Relaxed structures: R-3m NaScO2(0001) on Pnma YFeO3(110)

6 cells of NaScO2(0001) on 1 of YFeO3(110), with [1-100] along [001]; the film is strained by −0.6% and −3.9% in the plane and +1.1% along its normal. The learned potential PET-MAD placed the film on the substrate, for up to three pairs of terminations. DFT then relaxed up to 6 Å on each side of the interface, with the rest of the substrate held and the rest of the film rigid, and the same atoms of each slab alone.

The interface (20 Fe, 24 Na, 108 O, 24 Sc and 20 Y atoms), relaxed in r2SCAN+rVV10:
196
Lattice="5.2531 0 0 0 9.4075 0 0 0 60.48" pbc="T T F"
O 0.538 9.022 7.701
O 3.393 1.252 8.11
Y 2.548 8.656 8.179
O 3.698 6.58 8.254
Fe 5.028 0.721 8.904
Fe 2.511 5.604 9.19
O 1.206 4.359 9.377
Y 2.589 2.501 9.737
O 1.83 7.228 9.925
O 1.544 0.527 10.122
O 4.782 2.257 10.149
O 4.13 8.871 10.117
Y 4.962 6.833 10.204
O 3.693 4.801 10.487
Fe 0.086 3.873 11.093
Fe 2.529 8.58 11.199
O 1.642 2.903 11.793
Y 0.084 0.934 11.958
O 0.578 5.533 12.008
O 3.618 7.202 12.231
O 3.18 0.582 12.432
O 0.999 8.287 12.359
Y 2.74 5.135 12.581
O 4.251 3.189 12.73
Fe 2.627 2.211 13.365
Fe 0 6.915 13.365
O 1.009 1.217 13.99
Y 2.527 8.67 14.174
O 2.045 3.862 14.315
O 4.244 5.559 14.479
O 1.617 6.611 14.499
O 4.672 8.308 14.664
Y 5.154 3.5 14.805
O 3.636 1.546 14.989
Fe 0 0.551 15.613
Fe 2.627 5.255 15.613
O 1.617 8.965 16.237
Y 0.099 7.01 16.422
O 0.582 2.202 16.562
O 3.636 3.899 16.727
O 1.009 4.951 16.747
O 3.208 6.648 16.912
Y 2.726 1.84 17.053
O 4.244 9.293 17.237
Fe 0 3.595 17.861
Fe 2.627 8.299 17.861
O 1.009 7.305 18.485
Y 2.527 5.35 18.669
O 2.045 0.542 18.81
O 4.244 2.24 18.975
O 1.617 3.291 18.995
O 4.672 4.988 19.159
Y 5.154 0.18 19.3
O 3.636 7.633 19.484
Fe 2.627 1.935 20.109
Fe 0 6.639 20.109
O 1.617 5.645 20.733
Y 0.099 3.69 20.917
O 0.582 8.29 21.058
O 3.636 0.58 21.223
O 1.009 1.631 21.242
O 3.208 3.328 21.407
Y 2.726 7.928 21.548
O 4.244 5.974 21.732
Fe 0 0.276 22.356
Fe 2.627 4.979 22.356
O 1.009 3.985 22.981
Y 2.527 2.031 23.165
O 2.045 6.63 23.306
O 4.244 8.327 23.47
O 1.617 9.379 23.49
O 4.672 1.669 23.655
Y 5.154 6.268 23.796
O 3.636 4.314 23.98
Fe 5.229 3.332 24.604
Fe 2.611 8.009 24.62
O 1.618 2.343 25.183
Y 0.075 0.343 25.398
O 0.542 4.95 25.544
O 3.657 6.693 25.689
O 1.004 7.732 25.727
O 3.219 0.014 25.977
Y 2.699 4.667 25.991
O 4.292 2.535 26.202
Fe 2.593 1.713 26.677
Fe 5.162 6.346 26.999
O 1.069 0.715 27.465
Y 2.482 8.08 27.671
O 2.163 3.219 27.775
O 4.141 4.914 27.792
O 1.655 6.038 27.781
O 4.618 7.836 28.157
Y 5.219 2.958 28.273
Fe 2.457 4.811 28.935
Fe 0.171 9.304 29.023
O 4.326 1.314 29.408
O 1.737 8.607 29.7
O 0.909 4.093 29.934
O 3.32 5.381 30.429
Na 2.894 0.612 31.152
Na 2.481 7.242 31.298
Na 2.484 3.481 31.47
Y 5.173 5.254 31.462
O 0.824 6.737 32.908
O 0.893 0.596 33.01
O 3.448 2.185 33.008
O 0.806 3.825 33
O 3.465 8.395 32.974
O 3.541 5.252 33.086
Sc 4.35 0.583 33.978
Sc 1.705 8.459 34.044
Sc 1.7 2.114 34.093
Sc 4.334 3.68 34.213
Sc 1.736 5.284 34.211
Sc 4.332 6.888 34.163
O 2.589 0.571 35.195
O 5.208 2.128 35.237
O 2.574 6.872 35.236
O 5.217 8.422 35.198
O 2.565 3.71 35.276
O 5.225 5.3 35.297
Na 0.821 0.573 36.8
Na 3.448 2.116 36.823
Na 0.834 6.875 36.839
Na 3.452 8.447 36.807
Na 0.833 3.704 36.854
Na 3.464 5.292 36.862
O 4.328 0.582 38.407
O 1.702 2.149 38.407
O 4.328 3.717 38.407
O 1.702 5.285 38.407
O 4.328 6.853 38.407
O 1.702 8.421 38.407
Sc 2.571 0.581 39.54
Sc 5.198 2.149 39.54
Sc 2.571 3.717 39.54
Sc 5.198 5.285 39.54
Sc 2.571 6.853 39.54
Sc 5.198 8.421 39.54
O 0.814 0.581 40.672
O 3.441 2.149 40.672
O 0.814 3.717 40.672
O 3.441 5.285 40.672
O 0.814 6.853 40.672
O 3.441 8.421 40.672
Na 4.322 0.582 42.245
Na 1.696 2.15 42.245
Na 4.322 3.717 42.245
Na 1.696 5.285 42.245
Na 4.322 6.853 42.245
Na 1.696 8.421 42.245
O 2.577 0.582 43.817
O 5.204 2.149 43.817
O 2.577 3.717 43.817
O 5.204 5.285 43.817
O 2.577 6.853 43.817
O 5.204 8.421 43.817
Sc 0.82 0.581 44.949
Sc 3.447 2.149 44.949
Sc 0.82 3.717 44.949
Sc 3.447 5.285 44.949
Sc 0.82 6.853 44.949
Sc 3.447 8.421 44.949
O 4.316 0.581 46.082
O 1.69 2.149 46.082
O 4.316 3.717 46.082
O 1.69 5.285 46.082
O 4.316 6.853 46.082
O 1.69 8.421 46.082
Na 2.559 0.581 47.669
Na 5.197 2.15 47.662
Na 2.559 3.717 47.669
Na 5.197 5.286 47.662
Na 2.559 6.853 47.669
Na 5.197 8.422 47.662
O 0.83 0.583 49.226
O 3.415 2.15 49.204
O 0.83 3.719 49.226
O 3.415 5.286 49.204
O 0.83 6.854 49.226
O 3.415 8.421 49.204
Sc 4.317 0.584 50.301
Sc 4.317 3.719 50.301
Sc 4.317 6.855 50.301
Sc 1.659 2.151 50.4
Sc 1.659 5.287 50.4
Sc 1.659 8.423 50.4
O 5.139 2.151 51.406
O 5.139 5.287 51.406
O 5.139 8.423 51.406
O 2.58 0.584 51.493
O 2.58 3.72 51.493
O 2.58 6.856 51.493
Na 3.457 2.151 52.821
Na 3.457 5.287 52.821
Na 3.457 8.423 52.821

The strained slab of R-3m NaScO2(0001) alone (24 Na, 48 O and 24 Sc atoms), relaxed in r2SCAN+rVV10:
96
Lattice="5.2531 0 0 0 9.4075 0 0 0 34.56" pbc="T T F"
Na 2.559 0.581 6.71
Na 2.559 3.716 6.71
Na 2.559 6.852 6.71
O 3.437 2.149 7.983
O 3.437 5.285 7.983
O 3.437 8.42 7.983
O 0.882 0.581 8.082
O 0.882 3.717 8.082
O 0.882 6.853 8.082
Sc 4.364 0.581 9.092
Sc 4.364 3.717 9.092
Sc 4.364 6.853 9.092
Sc 1.704 2.149 9.203
Sc 1.704 5.285 9.203
Sc 1.704 8.421 9.203
O 2.607 0.581 10.29
O 5.185 2.149 10.26
O 2.607 3.717 10.29
O 5.185 5.285 10.26
O 2.607 6.853 10.29
O 5.185 8.421 10.26
Na 0.82 0.581 11.863
Na 3.465 2.149 11.853
Na 0.821 3.717 11.864
Na 3.465 5.285 11.853
Na 0.821 6.853 11.864
Na 3.465 8.421 11.853
O 4.328 0.582 13.443
O 1.702 2.15 13.443
O 4.328 3.718 13.443
O 1.702 5.285 13.443
O 4.328 6.853 13.443
O 1.702 8.421 13.443
Sc 2.572 0.582 14.576
Sc 5.198 2.149 14.576
Sc 2.572 3.717 14.576
Sc 5.198 5.285 14.576
Sc 2.572 6.853 14.576
Sc 5.198 8.421 14.576
O 0.814 0.582 15.708
O 3.441 2.149 15.708
O 0.814 3.717 15.708
O 3.441 5.285 15.708
O 0.814 6.853 15.708
O 3.441 8.421 15.708
Na 4.323 0.582 17.281
Na 1.696 2.15 17.281
Na 4.323 3.718 17.281
Na 1.696 5.285 17.281
Na 4.323 6.853 17.281
Na 1.696 8.421 17.281
O 2.577 0.582 18.853
O 5.204 2.15 18.853
O 2.577 3.718 18.853
O 5.204 5.285 18.853
O 2.577 6.853 18.853
O 5.204 8.421 18.853
Sc 0.821 0.582 19.986
Sc 3.447 2.149 19.986
Sc 0.821 3.717 19.986
Sc 3.447 5.285 19.986
Sc 0.821 6.853 19.986
Sc 3.447 8.421 19.986
O 4.316 0.582 21.118
O 1.69 2.149 21.118
O 4.316 3.717 21.118
O 1.69 5.285 21.118
O 4.316 6.853 21.118
O 1.69 8.421 21.118
Na 2.559 0.581 22.705
Na 5.197 2.15 22.698
Na 2.559 3.717 22.705
Na 5.197 5.286 22.698
Na 2.559 6.853 22.705
Na 5.197 8.422 22.698
O 3.415 2.15 24.24
O 3.415 5.286 24.24
O 3.415 8.422 24.24
O 0.83 0.583 24.262
O 0.83 3.719 24.262
O 0.83 6.855 24.262
Sc 4.317 0.584 25.337
Sc 4.317 3.72 25.337
Sc 4.317 6.856 25.337
Sc 1.659 2.151 25.436
Sc 1.659 5.287 25.436
Sc 1.659 8.423 25.436
O 5.14 2.151 26.442
O 5.14 5.287 26.442
O 5.14 8.423 26.442
O 2.58 0.584 26.53
O 2.58 3.72 26.53
O 2.58 6.856 26.53
Na 3.457 2.151 27.858
Na 3.457 5.287 27.858
Na 3.457 8.423 27.858

The interface (20 Fe, 24 Na, 108 O, 24 Sc and 20 Y atoms), relaxed in r2SCAN+rVV10:
196
Lattice="5.2531 0 0 0 9.4075 0 0 0 60.48" pbc="T T F"
O 0.61 1.928 7.927
Y 5.139 4.022 7.939
O 2.923 3.968 8.039
O 4.502 6.119 8.384
Fe 2.839 5.56 9.105
Fe 0.044 0.779 9.179
O 0.977 4.454 9.744
Y 2.405 2.622 9.828
O 2.099 7.083 9.876
O 4.369 8.872 10.076
O 1.621 0.537 10.196
O 4.559 2.222 10.273
Y 5.238 6.773 10.363
O 3.607 4.76 10.682
Fe 2.664 8.552 11.062
Fe 5.207 3.838 11.333
O 1.542 2.841 11.888
Y 0.096 0.847 12.076
O 0.545 5.492 12.209
O 3.674 7.247 12.279
O 1.065 8.214 12.325
O 3.186 0.557 12.476
Y 2.707 5.218 12.674
O 4.205 3.188 12.861
Fe 2.627 2.211 13.437
Fe 0 6.915 13.437
O 1.009 1.217 14.061
Y 2.527 8.67 14.245
O 2.045 3.862 14.386
O 4.244 5.559 14.55
O 1.617 6.611 14.57
O 4.672 8.308 14.735
Y 5.154 3.5 14.876
O 3.636 1.546 15.06
Fe 0 0.551 15.684
Fe 2.627 5.255 15.684
O 1.617 8.965 16.308
Y 0.099 7.01 16.493
O 0.582 2.202 16.634
O 3.636 3.899 16.798
O 1.009 4.951 16.818
O 3.208 6.648 16.983
Y 2.726 1.84 17.124
O 4.244 9.293 17.308
Fe 0 3.595 17.932
Fe 2.627 8.299 17.932
O 1.009 7.305 18.556
Y 2.527 5.35 18.74
O 2.045 0.542 18.881
O 4.244 2.24 19.046
O 1.617 3.291 19.066
O 4.672 4.988 19.23
Y 5.154 0.18 19.371
O 3.636 7.633 19.556
Fe 2.627 1.935 20.18
Fe 0 6.639 20.18
O 1.617 5.645 20.804
Y 0.099 3.69 20.988
O 0.582 8.29 21.129
O 3.636 0.58 21.294
O 1.009 1.631 21.314
O 3.208 3.328 21.478
Y 2.726 7.928 21.619
O 4.244 5.974 21.803
Fe 0 0.276 22.428
Fe 2.627 4.979 22.428
O 1.009 3.985 23.052
Y 2.527 2.031 23.236
O 2.045 6.63 23.377
O 4.244 8.327 23.541
O 1.617 9.379 23.561
O 4.672 1.669 23.726
Y 5.154 6.268 23.867
O 3.636 4.314 24.051
Fe 0.006 3.333 24.678
Fe 2.617 8.014 24.726
O 1.578 2.312 25.254
Y 0.07 0.335 25.42
O 0.553 4.997 25.641
O 3.675 6.718 25.813
O 1.015 7.723 25.88
O 3.188 0.025 25.993
Y 2.702 4.694 26
O 4.159 2.661 26.224
Fe 2.582 1.687 26.876
Fe 5.243 6.442 27.122
O 0.932 0.758 27.447
O 1.904 3.367 27.724
O 4.191 4.98 27.933
Y 2.545 8.231 27.85
O 1.673 6.127 28.148
Y 5.021 2.903 28.238
O 4.644 7.839 28.405
O 3.572 1.075 28.569
Fe 2.578 4.684 28.892
Fe 0.076 0.139 29.038
O 1.704 8.853 29.794
O 0.449 1.821 30.019
O 3.168 3.625 30.203
Y 2.425 1.413 30.879
Na 5.129 3.547 31.294
Na 3.205 6.056 31.328
Na 0.592 7.702 31.264
O 1.473 0.028 32.703
O 3.939 1.558 32.719
O 1.445 6.213 32.746
O 4.082 7.74 32.709
O 1.42 2.994 32.809
O 4.08 4.66 32.878
Sc 4.904 9.374 33.732
Sc 2.281 4.624 33.839
Sc 2.314 7.797 33.846
Sc 4.936 6.214 33.923
Sc 2.271 1.516 34.011
Sc 4.899 3.073 33.966
O 0.549 7.831 34.946
O 0.482 1.48 35.022
O 0.551 4.639 35.038
O 3.153 6.239 34.998
O 3.188 9.335 34.981
O 3.146 3.08 35.067
Na 4.038 1.489 36.618
Na 1.399 3.1 36.63
Na 4.016 4.666 36.607
Na 1.42 6.227 36.588
Na 4.04 7.806 36.572
Na 1.384 9.329 36.585
O 2.275 1.516 38.179
O 4.902 3.084 38.179
O 2.275 4.652 38.179
O 4.902 6.22 38.179
O 2.275 7.788 38.179
O 4.902 9.356 38.179
Sc 0.519 1.516 39.312
Sc 3.145 3.084 39.312
Sc 0.519 4.652 39.312
Sc 3.145 6.22 39.312
Sc 0.519 7.788 39.312
Sc 3.145 9.356 39.312
O 4.015 1.516 40.444
O 1.388 3.084 40.444
O 4.015 4.652 40.444
O 1.388 6.22 40.444
O 4.015 7.788 40.444
O 1.388 9.356 40.444
Na 2.27 1.516 42.017
Na 4.896 3.084 42.017
Na 2.27 4.652 42.017
Na 4.896 6.22 42.017
Na 2.27 7.788 42.017
Na 4.896 9.356 42.017
O 0.524 1.516 43.589
O 3.151 3.084 43.589
O 0.524 4.652 43.589
O 3.151 6.22 43.589
O 0.524 7.788 43.589
O 3.151 9.356 43.589
Sc 4.021 1.516 44.721
Sc 1.394 3.084 44.721
Sc 4.021 4.652 44.721
Sc 1.394 6.22 44.721
Sc 4.021 7.788 44.721
Sc 1.394 9.356 44.721
O 2.264 1.516 45.854
O 4.89 3.084 45.854
O 2.264 4.652 45.854
O 4.89 6.22 45.854
O 2.264 7.788 45.854
O 4.89 9.356 45.854
Na 0.506 1.516 47.441
Na 3.144 3.085 47.434
Na 0.506 4.652 47.441
Na 3.144 6.221 47.434
Na 0.506 7.788 47.441
Na 3.144 9.357 47.434
O 4.031 1.518 48.998
O 1.363 3.085 48.976
O 4.031 4.654 48.998
O 1.363 6.221 48.976
O 4.031 7.789 48.998
O 1.363 9.357 48.976
Sc 2.264 1.518 50.073
Sc 2.264 4.654 50.073
Sc 2.264 7.79 50.073
Sc 4.86 3.086 50.172
Sc 4.86 6.222 50.172
Sc 4.86 9.358 50.172
O 3.087 3.086 51.178
O 3.087 6.222 51.178
O 3.087 9.358 51.178
O 0.528 1.519 51.265
O 0.528 4.655 51.265
O 0.528 7.791 51.265
Na 1.404 3.086 52.593
Na 1.404 6.222 52.593
Na 1.404 9.358 52.593
